Relaxed structures from a DFT study of Au on Ir's site at the 1/2⟨110⟩ edge dislocation in Ir (Fm-3m)

They can include metastable forms and reference structures, such as a clean host or a free molecule. Learned potentials proposed many of the starting structures, and made any amorphous part.

The defect in the dipole's cell (AuIr743), relaxed in PBEsol with the first 502 atoms held:
744
Lattice="42.242 0 0 0.0701 26.5451 2.3458 0 0 9.383" pbc="T T T"
Ir 19.674 1.133 0.743
Ir 2.668 1.22 0.73
Ir 16.853 1.278 0.72
Ir 5.489 1.352 0.706
Ir 8.315 1.439 0.677
Ir 11.181 1.449 0.669
Ir 14.026 1.4 0.69
Ir 28.224 7.383 0.734
Ir 30.926 7.353 0.733
Ir 33.63 7.372 0.733
Ir 36.332 7.435 0.734
Ir 25.526 7.457 0.736
Ir 39.026 7.532 0.736
Ir 22.84 7.565 0.741
Ir 41.702 7.654 0.747
Ir 33.708 0.748 0.805
Ir 36.507 0.834 0.788
Ir 39.303 0.955 0.769
Ir 42.103 1.085 0.75
Ir 20.177 7.7 0.76
Ir 2.107 7.796 0.775
Ir 17.555 7.863 0.803
Ir 4.707 7.96 0.83
Ir 7.276 8.044 0.896
Ir 9.841 8.022 0.949
Ir 12.414 8.031 0.931
Ir 14.977 8.009 0.867
Ir 6.8 3.602 1.431
Ir 9.733 3.622 1.377
Ir 12.665 3.618 1.392
Ir 26.747 3.003 1.547
Ir 23.969 3.109 1.533
Ir 37.836 3.08 1.538
Ir 21.181 3.238 1.515
Ir 40.616 3.198 1.523
Ir 1.162 3.329 1.503
Ir 18.383 3.382 1.49
Ir 3.962 3.468 1.474
Ir 15.565 3.534 1.456
Ir 34.949 9.616 1.505
Ir 37.622 9.698 1.511
Ir 40.283 9.813 1.522
Ir 0.686 9.95 1.541
Ir 40.096 16.521 1.542
Ir 29.52 2.937 1.554
Ir 32.292 2.931 1.555
Ir 35.063 2.984 1.55
Ir 18.97 10.005 1.554
Ir 3.313 10.1 1.57
Ir 5.931 10.223 1.606
Ir 13.737 10.248 1.623
Ir 16.351 10.158 1.589
Ir 8.541 10.271 1.633
Ir 11.137 10.272 1.638
Ir 0.492 16.664 1.564
Ir 3.149 16.787 1.577
Ir 5.818 16.881 1.584
Ir 8.494 16.936 1.588
Ir 11.169 16.945 1.59
Ir 13.844 16.908 1.586
Ir 8.284 5.759 2.011
Ir 11.192 5.761 1.983
Ir 14.15 5.728 2.069
Ir 17.116 5.632 2.23
Ir 5.264 5.703 2.182
Ir 30.916 5.138 2.314
Ir 25.435 5.249 2.306
Ir 28.178 5.171 2.312
Ir 33.652 5.159 2.313
Ir 36.393 5.227 2.308
Ir 39.138 5.327 2.3
Ir 22.684 5.359 2.296
Ir 41.892 5.447 2.288
Ir 19.923 5.49 2.277
Ir 2.424 5.579 2.26
Ir 36.253 11.873 2.282
Ir 38.904 11.98 2.296
Ir 41.544 12.115 2.315
Ir 1.937 12.261 2.339
Ir 38.68 18.671 2.3
Ir 41.312 18.822 2.337
Ir 40.864 25.39 2.347
Ir 1.424 25.523 2.329
Ir 4.221 25.648 2.309
Ir 18.241 25.573 2.321
Ir 7.017 25.749 2.291
Ir 15.44 25.696 2.301
Ir 9.823 25.798 2.282
Ir 12.638 25.779 2.285
Ir 17.726 12.317 2.352
Ir 4.569 12.395 2.368
Ir 15.094 12.433 2.383
Ir 7.204 12.476 2.398
Ir 9.835 12.503 2.415
Ir 12.462 12.49 2.409
Ir 1.739 18.95 2.353
Ir 4.428 19.056 2.357
Ir 7.128 19.131 2.358
Ir 15.235 19.091 2.356
Ir 9.832 19.166 2.358
Ir 12.534 19.152 2.358
Ir 38.052 25.254 2.368
Ir 6.901 1.404 3.036
Ir 12.611 1.437 3.022
Ir 9.741 1.451 3.015
Ir 35.109 0.785 3.143
Ir 37.904 0.892 3.124
Ir 40.702 1.019 3.105
Ir 1.263 1.153 3.086
Ir 18.266 1.205 3.077
Ir 4.078 1.289 3.065
Ir 15.44 1.345 3.052
Ir 26.874 7.415 3.08
Ir 29.575 7.362 3.079
Ir 32.278 7.357 3.079
Ir 34.981 7.399 3.079
Ir 24.181 7.507 3.083
Ir 37.68 7.48 3.08
Ir 21.505 7.63 3.094
Ir 40.367 7.59 3.086
Ir 0.788 7.722 3.104
Ir 18.86 7.777 3.123
Ir 3.413 7.877 3.145
Ir 37.529 14.145 3.074
Ir 40.161 14.284 3.102
Ir 0.554 14.429 3.126
Ir 3.196 14.561 3.144
Ir 16.465 14.604 3.149
Ir 0.226 21.094 3.146
Ir 2.979 21.211 3.135
Ir 5.723 21.307 3.128
Ir 13.938 21.339 3.125
Ir 8.463 21.368 3.123
Ir 11.2 21.38 3.123
Ir 16.264 7.949 3.179
Ir 5.994 8.019 3.209
Ir 13.695 8.034 3.247
Ir 5.849 14.661 3.157
Ir 8.505 14.715 3.168
Ir 11.159 14.723 3.171
Ir 13.813 14.687 3.163
Ir 39.701 20.963 3.17
Ir 8.557 8.041 3.273
Ir 11.129 8.018 3.297
Ir 8.262 3.624 3.741
Ir 11.193 3.619 3.722
Ir 19.783 3.308 3.849
Ir 2.56 3.398 3.836
Ir 5.374 3.54 3.803
Ir 16.979 3.456 3.82
Ir 14.134 3.597 3.773
Ir 33.611 9.59 3.849
Ir 30.906 2.926 3.9
Ir 28.134 2.964 3.897
Ir 33.677 2.951 3.899
Ir 36.449 3.028 3.89
Ir 25.36 3.052 3.886
Ir 39.225 3.137 3.877
Ir 22.576 3.172 3.871
Ir 42.009 3.262 3.859
Ir 36.286 9.652 3.853
Ir 38.954 9.752 3.861
Ir 20.285 9.927 3.886
Ir 41.608 9.879 3.876
Ir 2.001 10.024 3.9
Ir 17.659 10.085 3.916
Ir 4.623 10.17 3.934
Ir 38.783 16.446 3.872
Ir 41.413 16.594 3.9
Ir 1.818 16.728 3.917
Ir 4.482 16.838 3.927
Ir 7.156 16.914 3.933
Ir 9.832 16.946 3.935
Ir 12.507 16.933 3.934
Ir 15.18 16.873 3.929
Ir 40.962 23.214 3.93
Ir 1.507 23.342 3.911
Ir 4.286 23.459 3.897
Ir 7.058 23.548 3.886
Ir 15.374 23.501 3.892
Ir 9.83 23.593 3.882
Ir 12.601 23.575 3.884
Ir 15.043 10.213 3.953
Ir 7.238 10.257 3.968
Ir 9.84 10.274 3.984
Ir 12.435 10.265 3.979
Ir 38.165 23.075 3.957
Ir 9.744 5.763 4.33
Ir 6.777 5.737 4.43
Ir 12.648 5.752 4.35
Ir 15.676 5.691 4.517
Ir 24.061 5.301 4.647
Ir 37.765 5.274 4.65
Ir 21.305 5.423 4.634
Ir 40.514 5.385 4.641
Ir 1.031 5.513 4.623
Ir 3.833 5.646 4.58
Ir 18.526 5.561 4.604
Ir 37.58 11.921 4.634
Ir 5.619 25.703 4.646
Ir 14.04 25.745 4.637
Ir 8.418 25.781 4.63
Ir 11.232 25.798 4.628
Ir 29.547 5.148 4.66
Ir 32.284 5.142 4.66
Ir 26.807 5.205 4.655
Ir 35.022 5.188 4.657
Ir 40.225 12.045 4.651
Ir 0.62 12.187 4.672
Ir 3.253 12.332 4.699
Ir 5.886 12.443 4.729
Ir 16.41 12.382 4.713
Ir 13.778 12.468 4.744
Ir 39.99 18.75 4.668
Ir 0.401 18.888 4.692
Ir 3.081 19.006 4.701
Ir 5.777 19.098 4.703
Ir 13.885 19.127 4.703
Ir 8.48 19.154 4.704
Ir 11.183 19.165 4.704
Ir 36.641 25.188 4.726
Ir 39.46 25.323 4.703
Ir 42.266 25.457 4.684
Ir 2.823 25.587 4.665
Ir 16.84 25.638 4.656
Ir 8.52 12.495 4.755
Ir 11.148 12.501 4.761
Ir 19.675 1.132 5.434
Ir 42.103 1.085 5.442
Ir 2.668 1.22 5.422
Ir 16.853 1.279 5.411
Ir 5.489 1.353 5.398
Ir 8.315 1.439 5.369
Ir 11.181 1.449 5.36
Ir 14.027 1.4 5.381
Ir 28.224 7.383 5.425
Ir 30.926 7.353 5.424
Ir 33.63 7.372 5.425
Ir 36.332 7.435 5.425
Ir 25.526 7.457 5.427
Ir 39.026 7.532 5.428
Ir 22.84 7.565 5.433
Ir 41.702 7.653 5.439
Ir 38.845 14.211 5.434
Ir 33.708 0.748 5.496
Ir 36.507 0.834 5.479
Ir 39.303 0.955 5.46
Ir 20.177 7.7 5.451
Ir 2.107 7.796 5.467
Ir 17.555 7.863 5.494
Ir 4.706 7.96 5.521
Ir 41.478 14.357 5.46
Ir 1.874 14.498 5.481
Ir 4.521 14.617 5.497
Ir 7.177 14.694 5.509
Ir 9.832 14.725 5.517
Ir 12.485 14.711 5.514
Ir 15.139 14.652 5.502
Ir 38.296 20.897 5.538
Ir 41.089 21.03 5.501
Ir 1.604 21.155 5.486
Ir 4.352 21.263 5.477
Ir 7.094 21.343 5.471
Ir 15.309 21.3 5.474
Ir 9.832 21.38 5.468
Ir 12.568 21.366 5.469
Ir 7.276 8.044 5.588
Ir 9.841 8.022 5.641
Ir 12.414 8.031 5.622
Ir 14.977 8.009 5.559
Ir 15.564 3.534 6.148
Ir 6.8 3.602 6.122
Ir 9.733 3.622 6.068
Ir 12.665 3.618 6.084
Ir 29.52 2.937 6.245
Ir 32.292 2.931 6.246
Ir 26.747 3.003 6.238
Ir 35.063 2.984 6.241
Ir 23.969 3.109 6.225
Ir 37.836 3.08 6.229
Ir 21.181 3.238 6.207
Ir 40.616 3.198 6.214
Ir 1.162 3.329 6.194
Ir 18.384 3.381 6.181
Ir 3.962 3.468 6.166
Ir 34.949 9.616 6.197
Ir 37.622 9.698 6.203
Ir 40.283 9.813 6.213
Ir 0.686 9.95 6.232
Ir 18.97 10.005 6.245
Ir 40.096 16.521 6.234
Ir 2.897 23.403 6.249
Ir 16.763 23.449 6.244
Ir 5.673 23.508 6.236
Ir 13.988 23.544 6.232
Ir 8.444 23.577 6.229
Ir 11.215 23.592 6.228
Ir 3.313 10.1 6.262
Ir 5.931 10.223 6.298
Ir 13.737 10.248 6.314
Ir 16.351 10.158 6.28
Ir 8.541 10.271 6.324
Ir 11.137 10.272 6.33
Ir 0.492 16.664 6.256
Ir 3.149 16.787 6.269
Ir 5.818 16.881 6.276
Ir 8.494 16.936 6.28
Ir 11.169 16.945 6.281
Ir 13.844 16.908 6.277
Ir 39.565 23.145 6.288
Ir 0.115 23.28 6.266
Ir 8.284 5.759 6.702
Ir 11.192 5.761 6.675
Ir 14.15 5.728 6.76
Ir 17.116 5.632 6.922
Ir 5.264 5.703 6.873
Ir 30.916 5.138 7.006
Ir 25.435 5.249 6.998
Ir 28.178 5.17 7.004
Ir 33.652 5.159 7.005
Ir 36.393 5.227 7
Ir 39.138 5.327 6.992
Ir 22.684 5.359 6.987
Ir 41.892 5.447 6.98
Ir 19.923 5.49 6.968
Ir 2.424 5.579 6.952
Ir 36.253 11.873 6.973
Ir 38.904 11.98 6.988
Ir 41.544 12.115 7.006
Ir 1.936 12.261 7.031
Ir 17.726 12.317 7.043
Ir 38.68 18.671 6.992
Ir 41.312 18.822 7.029
Ir 1.739 18.95 7.044
Ir 4.428 19.056 7.048
Ir 7.128 19.131 7.049
Ir 15.235 19.091 7.048
Ir 9.832 19.166 7.05
Ir 12.534 19.152 7.049
Ir 40.864 25.39 7.039
Ir 1.424 25.523 7.02
Ir 4.221 25.648 7.001
Ir 18.241 25.573 7.013
Ir 7.017 25.749 6.983
Ir 15.441 25.696 6.992
Ir 9.823 25.798 6.973
Ir 12.638 25.779 6.977
Ir 4.569 12.395 7.059
Ir 15.094 12.433 7.075
Ir 7.204 12.476 7.089
Ir 9.835 12.503 7.106
Ir 12.462 12.49 7.101
Ir 38.052 25.254 7.06
Ir 15.44 1.345 7.743
Ir 6.901 1.405 7.728
Ir 12.611 1.437 7.714
Ir 9.741 1.451 7.706
Ir 35.109 0.785 7.834
Ir 37.904 0.892 7.816
Ir 40.702 1.019 7.797
Ir 1.264 1.153 7.778
Ir 18.266 1.205 7.769
Ir 4.078 1.289 7.756
Ir 26.874 7.415 7.772
Ir 29.575 7.362 7.77
Ir 32.278 7.357 7.77
Ir 34.981 7.399 7.771
Ir 24.181 7.507 7.775
Ir 37.68 7.48 7.772
Ir 21.505 7.63 7.786
Ir 40.367 7.59 7.777
Ir 0.788 7.722 7.796
Ir 18.86 7.777 7.815
Ir 3.413 7.877 7.837
Ir 37.529 14.145 7.766
Ir 40.161 14.284 7.794
Ir 0.554 14.429 7.817
Ir 3.196 14.561 7.835
Ir 16.465 14.604 7.841
Ir 5.849 14.661 7.849
Ir 0.226 21.094 7.838
Ir 2.979 21.211 7.827
Ir 5.723 21.307 7.819
Ir 13.938 21.339 7.817
Ir 8.463 21.368 7.815
Ir 11.2 21.38 7.814
Ir 16.264 7.949 7.87
Ir 5.994 8.019 7.9
Ir 13.695 8.034 7.938
Ir 8.505 14.715 7.86
Ir 11.159 14.723 7.863
Ir 13.813 14.687 7.855
Ir 39.701 20.963 7.862
Ir 8.558 8.041 7.964
Ir 11.129 8.018 7.988
Ir 8.262 3.625 8.433
Ir 11.194 3.619 8.413
Ir 19.783 3.308 8.541
Ir 2.56 3.398 8.527
Ir 5.374 3.54 8.494
Ir 16.979 3.456 8.511
Ir 14.134 3.597 8.465
Ir 33.611 9.59 8.54
Ir 36.286 9.652 8.545
Ir 30.906 2.926 8.592
Ir 28.134 2.964 8.589
Ir 33.677 2.951 8.591
Ir 36.449 3.028 8.582
Ir 25.359 3.052 8.578
Ir 39.225 3.137 8.568
Ir 22.576 3.172 8.562
Ir 42.009 3.262 8.551
Ir 38.954 9.752 8.553
Ir 20.285 9.927 8.577
Ir 41.608 9.879 8.567
Ir 2.001 10.024 8.591
Ir 17.659 10.085 8.608
Ir 4.623 10.17 8.625
Ir 15.043 10.213 8.644
Ir 38.783 16.446 8.564
Ir 41.413 16.594 8.592
Ir 1.818 16.728 8.609
Ir 4.482 16.838 8.619
Ir 7.156 16.914 8.624
Ir 9.832 16.946 8.627
Ir 12.507 16.933 8.625
Ir 15.18 16.873 8.62
Ir 38.165 23.075 8.649
Ir 40.962 23.214 8.622
Ir 1.507 23.342 8.603
Ir 4.286 23.459 8.588
Ir 7.058 23.548 8.577
Ir 15.374 23.501 8.583
Ir 9.83 23.593 8.574
Ir 12.601 23.575 8.575
Ir 7.238 10.257 8.659
Ir 9.84 10.274 8.675
Ir 12.435 10.265 8.671
Ir 9.744 5.764 9.022
Ir 12.648 5.752 9.041
Ir 6.776 5.737 9.122
Ir 15.676 5.691 9.209
Ir 26.807 5.205 9.347
Ir 35.022 5.188 9.348
Ir 24.061 5.301 9.339
Ir 37.765 5.274 9.342
Ir 21.305 5.423 9.326
Ir 40.515 5.385 9.332
Ir 1.031 5.513 9.315
Ir 3.833 5.646 9.271
Ir 18.526 5.561 9.295
Ir 37.58 11.921 9.326
Ir 40.225 12.045 9.342
Ir 16.84 25.638 9.348
Ir 5.619 25.703 9.337
Ir 14.04 25.745 9.329
Ir 8.418 25.781 9.322
Ir 11.232 25.798 9.319
Ir 29.547 5.148 9.351
Ir 32.284 5.142 9.352
Ir 0.62 12.187 9.363
Ir 3.253 12.332 9.39
Ir 5.886 12.443 9.421
Ir 16.41 12.382 9.404
Ir 8.52 12.495 9.446
Ir 13.777 12.468 9.436
Ir 39.99 18.75 9.36
Ir 0.401 18.888 9.384
Ir 3.081 19.006 9.393
Ir 5.777 19.098 9.395
Ir 13.885 19.127 9.395
Ir 8.48 19.154 9.395
Ir 11.183 19.165 9.395
Ir 36.641 25.188 9.417
Ir 39.46 25.323 9.395
Ir 42.266 25.457 9.375
Ir 2.823 25.587 9.356
Ir 11.148 12.501 9.452
Ir 38.845 14.211 10.126
Ir 41.478 14.357 10.152
Ir 1.874 14.498 10.172
Ir 4.521 14.617 10.188
Ir 7.177 14.694 10.201
Ir 9.832 14.725 10.209
Ir 12.485 14.711 10.206
Ir 15.139 14.652 10.194
Ir 38.296 20.897 10.23
Ir 41.089 21.03 10.192
Ir 1.604 21.155 10.178
Ir 4.352 21.263 10.168
Ir 7.094 21.343 10.162
Ir 15.309 21.3 10.166
Ir 9.832 21.38 10.16
Ir 12.568 21.366 10.161
Ir 2.897 23.403 10.941
Ir 16.763 23.449 10.936
Ir 5.673 23.508 10.928
Ir 13.988 23.544 10.924
Ir 8.444 23.577 10.92
Ir 11.215 23.592 10.92
Ir 39.565 23.145 10.979
Ir 0.115 23.28 10.957
Ir 30.899 0.722 0.81
Ir 28.087 0.766 0.8
Ir 25.284 0.862 0.785
Ir 22.48 0.995 0.765
Ir 29.648 16.257 1.449
Ir 26.925 9.632 1.507
Ir 29.598 9.581 1.503
Ir 32.274 9.575 1.502
Ir 24.257 9.726 1.515
Ir 21.603 9.852 1.53
Ir 32.249 16.246 1.453
Ir 27.044 16.263 1.5
Ir 34.856 16.272 1.473
Ir 24.437 16.41 1.511
Ir 37.472 16.373 1.508
Ir 21.81 16.563 1.547
Ir 19.171 16.71 1.568
Ir 16.513 16.827 1.579
Ir 30.955 18.506 2.133
Ir 28.39 18.476 2.206
Ir 33.528 18.473 2.172
Ir 36.093 18.517 2.237
Ir 28.29 11.819 2.271
Ir 30.943 11.794 2.265
Ir 33.597 11.81 2.27
Ir 25.634 11.892 2.286
Ir 22.989 12.015 2.301
Ir 20.355 12.163 2.324
Ir 25.8 18.537 2.29
Ir 23.226 18.712 2.307
Ir 20.592 18.866 2.342
Ir 21.049 25.434 2.342
Ir 17.924 18.994 2.352
Ir 29.527 25.085 2.417
Ir 32.399 25.073 2.419
Ir 35.23 25.132 2.394
Ir 26.692 25.158 2.393
Ir 23.864 25.291 2.364
Ir 29.634 14.024 3.026
Ir 32.261 14.018 3.024
Ir 34.894 14.053 3.043
Ir 26.685 0.807 3.139
Ir 23.885 0.925 3.12
Ir 21.08 1.062 3.1
Ir 27.003 14.067 3.051
Ir 24.37 14.174 3.08
Ir 21.74 14.326 3.11
Ir 19.108 14.478 3.132
Ir 19.434 21.14 3.144
Ir 16.682 21.254 3.133
Ir 29.491 0.735 3.153
Ir 32.307 0.727 3.154
Ir 36.88 20.834 3.231
Ir 25.022 20.87 3.235
Ir 22.201 21.004 3.167
Ir 28.007 20.791 3.378
Ir 30.957 20.762 3.448
Ir 33.87 20.766 3.404
Ir 30.936 9.573 3.847
Ir 30.954 16.245 3.795
Ir 25.741 16.332 3.847
Ir 28.356 16.259 3.815
Ir 33.551 16.251 3.805
Ir 36.164 16.313 3.836
Ir 28.261 9.601 3.851
Ir 25.59 9.673 3.857
Ir 22.928 9.786 3.867
Ir 23.121 16.481 3.877
Ir 20.493 16.639 3.905
Ir 17.844 16.772 3.92
Ir 20.944 23.258 3.927
Ir 18.154 23.39 3.907
Ir 29.49 22.907 4.045
Ir 35.337 22.936 3.994
Ir 26.572 22.968 3.994
Ir 23.739 23.115 3.957
Ir 32.42 22.899 4.054
Ir 29.671 18.493 4.492
Ir 32.247 18.494 4.487
Ir 34.809 18.479 4.549
Ir 29.617 11.801 4.612
Ir 32.269 11.797 4.612
Ir 34.925 11.836 4.621
Ir 24.31 11.948 4.639
Ir 26.962 11.858 4.62
Ir 27.105 18.504 4.551
Ir 24.53 18.62 4.622
Ir 37.382 18.587 4.617
Ir 21.67 12.085 4.658
Ir 19.04 12.241 4.683
Ir 21.917 18.792 4.673
Ir 19.264 18.932 4.693
Ir 16.582 19.046 4.701
Ir 25.277 25.218 4.723
Ir 22.454 25.363 4.699
Ir 19.644 25.504 4.677
Ir 28.107 25.109 4.753
Ir 30.962 25.073 4.767
Ir 33.819 25.091 4.755
Ir 28.319 14.039 5.382
Ir 30.948 14.019 5.366
Ir 33.577 14.029 5.376
Ir 25.685 14.114 5.411
Ir 36.212 14.091 5.404
Ir 23.054 14.248 5.439
Ir 30.902 0.724 5.502
Ir 28.087 0.765 5.493
Ir 25.286 0.861 5.476
Ir 22.484 0.991 5.455
Ir 20.425 14.405 5.467
Ir 17.788 14.546 5.487
Ir 23.604 20.932 5.536
Ir 20.816 21.074 5.5
Ir 18.058 21.2 5.484
Ir 26.534 20.823 5.667
Ir 35.398 20.792 5.66
Ir 29.507 20.776 5.766
Ir 32.399 20.757 5.79
Ir 32.252 16.246 6.144
Ir 26.925 9.632 6.199
Ir 29.599 9.581 6.193
Ir 32.273 9.575 6.193
Ir 24.256 9.725 6.206
Ir 21.603 9.852 6.221
Ir 27.051 16.298 6.177
Ir 29.657 16.252 6.15
Ir 34.857 16.272 6.164
Ir 24.432 16.403 6.208
Ir 37.473 16.372 6.2
Ir 21.811 16.564 6.24
Ir 19.171 16.71 6.259
Ir 16.513 16.827 6.271
Ir 25.154 23.032 6.316
Ir 36.758 23.005 6.318
Ir 22.344 23.185 6.285
Ir 19.549 23.326 6.262
Ir 28.031 22.93 6.371
Ir 30.96 22.907 6.401
Ir 33.892 22.898 6.374
Ir 28.405 18.509 6.815
Ir 30.963 18.502 6.824
Ir 25.82 18.544 6.903
Ir 33.531 18.475 6.861
Ir 36.095 18.517 6.93
Ir 28.289 11.817 6.962
Ir 30.94 11.8 6.957
Ir 33.596 11.81 6.961
Ir 25.635 11.889 6.975
Ir 22.991 12.021 6.994
Ir 20.355 12.162 7.014
Ir 23.238 18.712 6.998
Ir 20.595 18.866 7.03
Ir 17.926 18.993 7.045
Ir 21.048 25.433 7.034
Ir 29.531 25.086 7.11
Ir 32.399 25.073 7.109
Ir 35.23 25.132 7.086
Ir 26.691 25.159 7.081
Ir 23.867 25.287 7.055
Ir 29.633 14.027 7.718
Ir 32.263 14.017 7.714
Ir 27.002 14.067 7.739
Ir 34.894 14.053 7.734
Ir 29.492 0.735 7.844
Ir 32.309 0.73 7.847
Ir 26.686 0.807 7.831
Ir 23.884 0.925 7.812
Ir 21.081 1.061 7.791
Ir 24.368 14.169 7.769
Ir 21.739 14.326 7.8
Ir 19.108 14.479 7.823
Ir 19.436 21.139 7.836
Ir 16.683 21.254 7.824
Ir 36.879 20.834 7.924
Ir 25.026 20.853 7.921
Ir 22.203 21.004 7.862
Ir 28.069 20.845 8.058
Ir 30.938 20.757 8.143
Ir 33.876 20.767 8.094
Ir 28.261 9.6 8.542
Ir 30.936 9.572 8.538
Ir 25.589 9.673 8.548
Ir 28.358 16.241 8.493
Ir 30.957 16.245 8.489
Ir 25.73 16.294 8.529
Ir 33.554 16.251 8.497
Ir 36.164 16.313 8.528
Ir 22.927 9.785 8.557
Ir 23.123 16.483 8.569
Ir 20.492 16.639 8.595
Ir 17.844 16.773 8.612
Ir 23.746 23.11 8.644
Ir 20.946 23.257 8.618
Ir 18.155 23.39 8.598
Ir 32.411 22.895 8.745
Ir 35.339 22.936 8.686
Ir 26.568 22.963 8.681
Ir 29.528 22.926 8.75
Ir 29.699 18.489 9.18
Ir 32.248 18.49 9.179
Ir 34.809 18.48 9.241
Au 27.114 18.565 9.242
Ir 29.616 11.799 9.304
Ir 32.269 11.796 9.304
Ir 34.925 11.836 9.313
Ir 24.309 11.946 9.331
Ir 26.961 11.853 9.314
Ir 21.67 12.086 9.349
Ir 24.508 18.614 9.328
Ir 37.385 18.587 9.309
Ir 19.039 12.241 9.374
Ir 21.919 18.791 9.363
Ir 19.267 18.933 9.386
Ir 16.579 19.047 9.392
Ir 28.104 25.11 9.441
Ir 33.817 25.09 9.446
Ir 25.277 25.221 9.414
Ir 22.455 25.362 9.389
Ir 19.644 25.504 9.369
Ir 30.969 25.08 9.463
Ir 28.32 14.037 10.073
Ir 30.948 14.015 10.059
Ir 33.577 14.031 10.068
Ir 25.685 14.111 10.102
Ir 36.212 14.091 10.096
Ir 23.055 14.249 10.132
Ir 20.425 14.405 10.159
Ir 17.788 14.546 10.179
Ir 23.617 20.936 10.23
Ir 20.814 21.073 10.191
Ir 18.056 21.199 10.175
Ir 35.391 20.793 10.354
Ir 26.468 20.873 10.36
Ir 29.489 20.76 10.474
Ir 32.404 20.757 10.477
Ir 25.15 23.046 11.015
Ir 36.757 23.004 11.01
Ir 22.342 23.186 10.976
Ir 19.549 23.325 10.954
Ir 28.03 22.926 11.058
Ir 30.956 22.901 11.101
Ir 33.89 22.9 11.064
